Relaxed structures from a DFT study of the etch step NF3(g) → F (on 2 Cu) + NF2 (on 2 Cu) (NF3 breaking its N-F bond) on bare Cu(110)

They can include metastable forms and reference structures, such as a clean host or a free molecule. Learned potentials proposed many of the starting structures, and made any amorphous part.

A slab (Cu72F3N), relaxed in r2SCAN+rVV10 with the first 24 atoms held:
76
Lattice="10.07 0 0 0 10.6809 0 0 0 22.5" pbc="T T F"
Cu 1.259 1.78 6
Cu 3.776 1.78 6
Cu 6.294 1.78 6
Cu 8.811 1.78 6
Cu 1.259 5.34 6
Cu 3.776 5.34 6
Cu 6.294 5.34 6
Cu 8.811 5.34 6
Cu 1.259 8.901 6
Cu 3.776 8.901 6
Cu 6.294 8.901 6
Cu 8.811 8.901 6
Cu 0 0 7.259
Cu 2.518 0 7.259
Cu 5.035 0 7.259
Cu 7.552 0 7.259
Cu 0 3.56 7.259
Cu 2.518 3.56 7.259
Cu 5.035 3.56 7.259
Cu 7.552 3.56 7.259
Cu 0 7.121 7.259
Cu 2.518 7.121 7.259
Cu 5.035 7.121 7.259
Cu 7.552 7.121 7.259
Cu 1.257 1.778 8.519
Cu 3.776 1.781 8.523
Cu 6.293 1.781 8.523
Cu 8.813 1.778 8.519
Cu 1.259 5.341 8.521
Cu 3.775 5.34 8.521
Cu 6.293 5.341 8.52
Cu 8.811 5.34 8.521
Cu 1.257 8.903 8.519
Cu 3.776 8.9 8.523
Cu 6.293 8.9 8.522
Cu 8.812 8.903 8.519
Cu 0 0 9.805
Cu 2.518 0 9.762
Cu 5.034 0 9.766
Cu 7.551 0 9.762
Cu 2.516 3.561 9.765
Cu 5.035 3.564 9.766
Cu 7.552 3.562 9.764
Cu 10.069 3.561 9.764
Cu 0 7.12 9.764
Cu 2.516 7.119 9.765
Cu 5.034 7.117 9.765
Cu 7.551 7.119 9.764
Cu 1.259 1.78 11.078
Cu 3.779 1.789 11.081
Cu 6.288 1.788 11.081
Cu 8.808 1.78 11.079
Cu 1.258 5.34 11.081
Cu 3.775 5.34 11.083
Cu 6.294 5.341 11.083
Cu 8.81 5.341 11.081
Cu 1.261 8.9 11.078
Cu 3.778 8.892 11.08
Cu 6.288 8.892 11.079
Cu 8.809 8.9 11.078
Cu 2.541 0 12.195
Cu 5.032 -0.001 12.216
Cu 2.515 3.561 12.218
Cu 5.034 3.566 12.223
Cu 7.553 3.56 12.217
Cu 10.068 3.562 12.212
Cu -0.001 7.119 12.213
Cu 2.516 7.119 12.219
Cu 5.034 7.116 12.222
Cu 7.553 7.122 12.219
Cu 7.525 10.68 12.193
Cu 0 0 12.275
N 10.037 10.674 14.391
F 0.565 1.072 15.009
F 0.59 9.606 15.004
F 8.785 10.659 14.99
